Relaxed structures from a DFT study of AuAl2 (Fm-3m); fluorite-type structure, in tension along [100]

They can include metastable forms, forms that only their symmetry keeps from distorting, and reference structures, such as a clean host or a free molecule. Many lattices were held, and may come from another functional.

The crystal (AuAl2), relaxed in r2SCAN with its tensile strain held at 1% and its other strains free:
{"group": "I4/mmm", "cell": {"a": 4.23, "c": 6.066}, "sites": [["Al", "4d", 0, 0.5, 0.25], ["Au", "2a", 0, 0, 0]]}

The crystal (AuAl2), relaxed in r2SCAN with its tensile strain held at 2.5% and its other strains free:
{"group": "I4/mmm", "cell": {"a": 4.205, "c": 6.156}, "sites": [["Al", "4d", 0, 0.5, 0.25], ["Au", "2a", 0, 0, 0]]}

The crystal (AuAl2), relaxed in r2SCAN with its tensile strain held at 5% and its other strains free:
{"group": "I4/mmm", "cell": {"a": 4.166, "c": 6.306}, "sites": [["Al", "4d", 0, 0.5, 0.25], ["Au", "2a", 0, 0, 0]]}

The crystal (AuAl2), relaxed in r2SCAN with its tensile strain held at 7.5% and its other strains free:
{"group": "I4/mmm", "cell": {"a": 4.128, "c": 6.456}, "sites": [["Al", "4d", 0, 0.5, 0.25], ["Au", "2a", 0, 0, 0]]}

The crystal (AuAl2), relaxed in r2SCAN with its tensile strain held at 10% and its other strains free:
{"group": "I4/mmm", "cell": {"a": 4.091, "c": 6.606}, "sites": [["Al", "4d", 0, 0.5, 0.25], ["Au", "2a", 0, 0, 0]]}

The crystal (AuAl2), relaxed in r2SCAN with its tensile strain held at 12.5% and its other strains free:
{"group": "I4/mmm", "cell": {"a": 4.059, "c": 6.756}, "sites": [["Al", "4d", 0, 0.5, 0.25], ["Au", "2a", 0, 0, 0]]}

The crystal (AuAl2), relaxed in r2SCAN with its tensile strain held at 15% and its other strains free:
{"group": "I4/mmm", "cell": {"a": 4.027, "c": 6.906}, "sites": [["Al", "4d", 0, 0.5, 0.25], ["Au", "2a", 0, 0, 0]]}

The crystal (AuAl2), relaxed in r2SCAN with its tensile strain held at 17.5% and its other strains free:
{"group": "I4/mmm", "cell": {"a": 3.997, "c": 7.057}, "sites": [["Al", "4d", 0, 0.5, 0.25], ["Au", "2a", 0, 0, 0]]}

The crystal (AuAl2), relaxed in r2SCAN with its tensile strain held at 20% and its other strains free:
{"group": "I4/mmm", "cell": {"a": 3.971, "c": 7.207}, "sites": [["Al", "4d", 0, 0.5, 0.25], ["Au", "2a", 0, 0, 0]]}

The crystal (AuAl2), relaxed in r2SCAN with its tensile strain held at 22.5% and its other strains free:
{"group": "I4/mmm", "cell": {"a": 3.95, "c": 7.357}, "sites": [["Al", "4d", 0, 0.5, 0.25], ["Au", "2a", 0, 0, 0]]}

The crystal (AuAl2), relaxed in r2SCAN with its tensile strain held at 25% and its other strains free:
{"group": "I4/mmm", "cell": {"a": 3.927, "c": 7.507}, "sites": [["Al", "4d", 0, 0.5, 0.25], ["Au", "2a", 0, 0, 0]]}

The crystal (AuAl2), relaxed in r2SCAN with its tensile strain held at 27.5% and its other strains free:
{"group": "I4/mmm", "cell": {"a": 3.908, "c": 7.657}, "sites": [["Al", "4d", 0, 0.5, 0.25], ["Au", "2a", 0, 0, 0]]}

The crystal (AuAl2), relaxed in r2SCAN with its tensile strain held at 30% and its other strains free:
{"group": "I4/mmm", "cell": {"a": 3.893, "c": 7.807}, "sites": [["Al", "4d", 0, 0.5, 0.25], ["Au", "2a", 0, 0, 0]]}

The crystal (AuAl2), relaxed in r2SCAN with its tensile strain held at 32.5% and its other strains free:
{"group": "I4/mmm", "cell": {"a": 3.877, "c": 7.957}, "sites": [["Al", "4d", 0, 0.5, 0.25], ["Au", "2a", 0, 0, 0]]}

The crystal (AuAl2), relaxed in r2SCAN with its tensile strain held at 37.5% and its other strains free:
{"group": "I4/mmm", "cell": {"a": 3.842, "c": 8.258}, "sites": [["Al", "4d", 0, 0.5, 0.25], ["Au", "2a", 0, 0, 0]]}

The crystal (AuAl2), relaxed in r2SCAN with its tensile strain held at 40% and its other strains free:
{"group": "I4/mmm", "cell": {"a": 3.82, "c": 8.408}, "sites": [["Al", "4d", 0, 0.5, 0.25], ["Au", "2a", 0, 0, 0]]}

The crystal (AuAl2), relaxed in r2SCAN with its tensile strain held at 35% and its other strains free:
{"group": "I4/mmm", "cell": {"a": 3.86, "c": 8.108}, "sites": [["Al", "4d", 0, 0.5, 0.25], ["Au", "2a", 0, 0, 0]]}

The crystal (AuAl2), relaxed in PBEsol with its tensile strain held at 1% and its other strains free:
{"group": "I4/mmm", "cell": {"a": 4.228, "c": 6.063}, "sites": [["Al", "4d", 0, 0.5, 0.25], ["Au", "2a", 0, 0, 0]]}

The crystal (AuAl2), relaxed in PBEsol with its tensile strain held at 2.5% and its other strains free:
{"group": "I4/mmm", "cell": {"a": 4.203, "c": 6.153}, "sites": [["Al", "4d", 0, 0.5, 0.25], ["Au", "2a", 0, 0, 0]]}

The crystal (AuAl2), relaxed in PBEsol with its tensile strain held at 5% and its other strains free:
{"group": "I4/mmm", "cell": {"a": 4.163, "c": 6.304}, "sites": [["Al", "4d", 0, 0.5, 0.25], ["Au", "2a", 0, 0, 0]]}

The crystal (AuAl2), relaxed in PBEsol with its tensile strain held at 7.5% and its other strains free:
{"group": "I4/mmm", "cell": {"a": 4.124, "c": 6.454}, "sites": [["Al", "4d", 0, 0.5, 0.25], ["Au", "2a", 0, 0, 0]]}

The crystal (AuAl2), relaxed in PBEsol with its tensile strain held at 10% and its other strains free:
{"group": "I4/mmm", "cell": {"a": 4.086, "c": 6.604}, "sites": [["Al", "4d", 0, 0.5, 0.25], ["Au", "2a", 0, 0, 0]]}

The crystal (AuAl2), relaxed in PBEsol with its tensile strain held at 12.5% and its other strains free:
{"group": "I4/mmm", "cell": {"a": 4.053, "c": 6.754}, "sites": [["Al", "4d", 0, 0.5, 0.25], ["Au", "2a", 0, 0, 0]]}

The crystal (AuAl2), relaxed in PBEsol with its tensile strain held at 15% and its other strains free:
{"group": "I4/mmm", "cell": {"a": 4.02, "c": 6.904}, "sites": [["Al", "4d", 0, 0.5, 0.25], ["Au", "2a", 0, 0, 0]]}

The crystal (AuAl2), relaxed in PBEsol with its tensile strain held at 17.5% and its other strains free:
{"group": "I4/mmm", "cell": {"a": 3.989, "c": 7.054}, "sites": [["Al", "4d", 0, 0.5, 0.25], ["Au", "2a", 0, 0, 0]]}

The crystal (AuAl2), relaxed in PBEsol with its tensile strain held at 20% and its other strains free:
{"group": "I4/mmm", "cell": {"a": 3.962, "c": 7.204}, "sites": [["Al", "4d", 0, 0.5, 0.25], ["Au", "2a", 0, 0, 0]]}

The crystal (AuAl2), relaxed in PBEsol with its tensile strain held at 22.5% and its other strains free:
{"group": "I4/mmm", "cell": {"a": 3.94, "c": 7.354}, "sites": [["Al", "4d", 0, 0.5, 0.25], ["Au", "2a", 0, 0, 0]]}

The crystal (AuAl2), relaxed in PBEsol with its tensile strain held at 25% and its other strains free:
{"group": "I4/mmm", "cell": {"a": 3.919, "c": 7.504}, "sites": [["Al", "4d", 0, 0.5, 0.25], ["Au", "2a", 0, 0, 0]]}

The crystal (AuAl2), relaxed in PBEsol with its tensile strain held at 27.5% and its other strains free:
{"group": "I4/mmm", "cell": {"a": 3.898, "c": 7.654}, "sites": [["Al", "4d", 0, 0.5, 0.25], ["Au", "2a", 0, 0, 0]]}

The crystal (AuAl2), relaxed in PBEsol with its tensile strain held at 30% and its other strains free:
{"group": "I4/mmm", "cell": {"a": 3.883, "c": 7.804}, "sites": [["Al", "4d", 0, 0.5, 0.25], ["Au", "2a", 0, 0, 0]]}

The crystal (AuAl2), relaxed in PBEsol with its tensile strain held at 32.5% and its other strains free:
{"group": "I4/mmm", "cell": {"a": 3.866, "c": 7.954}, "sites": [["Al", "4d", 0, 0.5, 0.25], ["Au", "2a", 0, 0, 0]]}

The crystal (AuAl2), relaxed in PBEsol with its tensile strain held at 37.5% and its other strains free:
{"group": "I4/mmm", "cell": {"a": 3.828, "c": 8.255}, "sites": [["Al", "4d", 0, 0.5, 0.25], ["Au", "2a", 0, 0, 0]]}

The crystal (AuAl2), relaxed in PBEsol with its tensile strain held at 40% and its other strains free:
{"group": "I4/mmm", "cell": {"a": 3.81, "c": 8.405}, "sites": [["Al", "4d", 0, 0.5, 0.25], ["Au", "2a", 0, 0, 0]]}

The crystal (AuAl2), relaxed in PBEsol with its tensile strain held at 42.5% and its other strains free:
{"group": "I4/mmm", "cell": {"a": 3.789, "c": 8.555}, "sites": [["Al", "4d", 0, 0.5, 0.25], ["Au", "2a", 0, 0, 0]]}

The crystal (AuAl2), relaxed in PBEsol with its tensile strain held at 35% and its other strains free:
{"group": "I4/mmm", "cell": {"a": 3.848, "c": 8.105}, "sites": [["Al", "4d", 0, 0.5, 0.25], ["Au", "2a", 0, 0, 0]]}

The crystal (AuAl2), relaxed in RPBE with its tensile strain held at 1% and its other strains free:
{"group": "I4/mmm", "cell": {"a": 4.294, "c": 6.158}, "sites": [["Al", "4d", 0, 0.5, 0.25], ["Au", "2a", 0, 0, 0]]}

The crystal (AuAl2), relaxed in RPBE with its tensile strain held at 2.5% and its other strains free:
{"group": "I4/mmm", "cell": {"a": 4.269, "c": 6.249}, "sites": [["Al", "4d", 0, 0.5, 0.25], ["Au", "2a", 0, 0, 0]]}

The crystal (AuAl2), relaxed in RPBE with its tensile strain held at 5% and its other strains free:
{"group": "I4/mmm", "cell": {"a": 4.228, "c": 6.402}, "sites": [["Al", "4d", 0, 0.5, 0.25], ["Au", "2a", 0, 0, 0]]}

The crystal (AuAl2), relaxed in RPBE with its tensile strain held at 7.5% and its other strains free:
{"group": "I4/mmm", "cell": {"a": 4.189, "c": 6.554}, "sites": [["Al", "4d", 0, 0.5, 0.25], ["Au", "2a", 0, 0, 0]]}

The crystal (AuAl2), relaxed in RPBE with its tensile strain held at 10% and its other strains free:
{"group": "I4/mmm", "cell": {"a": 4.152, "c": 6.707}, "sites": [["Al", "4d", 0, 0.5, 0.25], ["Au", "2a", 0, 0, 0]]}

The crystal (AuAl2), relaxed in RPBE with its tensile strain held at 12.5% and its other strains free:
{"group": "I4/mmm", "cell": {"a": 4.118, "c": 6.859}, "sites": [["Al", "4d", 0, 0.5, 0.25], ["Au", "2a", 0, 0, 0]]}

The crystal (AuAl2), relaxed in RPBE with its tensile strain held at 15% and its other strains free:
{"group": "I4/mmm", "cell": {"a": 4.085, "c": 7.011}, "sites": [["Al", "4d", 0, 0.5, 0.25], ["Au", "2a", 0, 0, 0]]}

The crystal (AuAl2), relaxed in RPBE with its tensile strain held at 17.5% and its other strains free:
{"group": "I4/mmm", "cell": {"a": 4.056, "c": 7.164}, "sites": [["Al", "4d", 0, 0.5, 0.25], ["Au", "2a", 0, 0, 0]]}

The crystal (AuAl2), relaxed in RPBE with its tensile strain held at 20% and its other strains free:
{"group": "I4/mmm", "cell": {"a": 4.03, "c": 7.316}, "sites": [["Al", "4d", 0, 0.5, 0.25], ["Au", "2a", 0, 0, 0]]}

The crystal (AuAl2), relaxed in RPBE with its tensile strain held at 22.5% and its other strains free:
{"group": "I4/mmm", "cell": {"a": 4.007, "c": 7.469}, "sites": [["Al", "4d", 0, 0.5, 0.25], ["Au", "2a", 0, 0, 0]]}

The crystal (AuAl2), relaxed in RPBE with its tensile strain held at 25% and its other strains free:
{"group": "I4/mmm", "cell": {"a": 3.985, "c": 7.621}, "sites": [["Al", "4d", 0, 0.5, 0.25], ["Au", "2a", 0, 0, 0]]}

The crystal (AuAl2), relaxed in RPBE with its tensile strain held at 27.5% and its other strains free:
{"group": "I4/mmm", "cell": {"a": 3.968, "c": 7.774}, "sites": [["Al", "4d", 0, 0.5, 0.25], ["Au", "2a", 0, 0, 0]]}

The crystal (AuAl2), relaxed in RPBE with its tensile strain held at 30% and its other strains free:
{"group": "I4/mmm", "cell": {"a": 3.954, "c": 7.926}, "sites": [["Al", "4d", 0, 0.5, 0.25], ["Au", "2a", 0, 0, 0]]}

The crystal (AuAl2), relaxed in RPBE with its tensile strain held at 32.5% and its other strains free:
{"group": "I4/mmm", "cell": {"a": 3.937, "c": 8.078}, "sites": [["Al", "4d", 0, 0.5, 0.25], ["Au", "2a", 0, 0, 0]]}

The crystal (AuAl2), relaxed in RPBE with its tensile strain held at 37.5% and its other strains free:
{"group": "I4/mmm", "cell": {"a": 3.897, "c": 8.383}, "sites": [["Al", "4d", 0, 0.5, 0.25], ["Au", "2a", 0, 0, 0]]}

The crystal (AuAl2), relaxed in RPBE with its tensile strain held at 40% and its other strains free:
{"group": "I4/mmm", "cell": {"a": 3.881, "c": 8.536}, "sites": [["Al", "4d", 0, 0.5, 0.25], ["Au", "2a", 0, 0, 0]]}

The crystal (AuAl2), relaxed in RPBE with its tensile strain held at 35% and its other strains free:
{"group": "I4/mmm", "cell": {"a": 3.917, "c": 8.231}, "sites": [["Al", "4d", 0, 0.5, 0.25], ["Au", "2a", 0, 0, 0]]}

The crystal (AuAl2), relaxed in RPBE with its tensile strain held at 42.5% and its other strains free:
{"group": "I4/mmm", "cell": {"a": 3.863, "c": 8.688}, "sites": [["Al", "4d", 0, 0.5, 0.25], ["Au", "2a", 0, 0, 0]]}
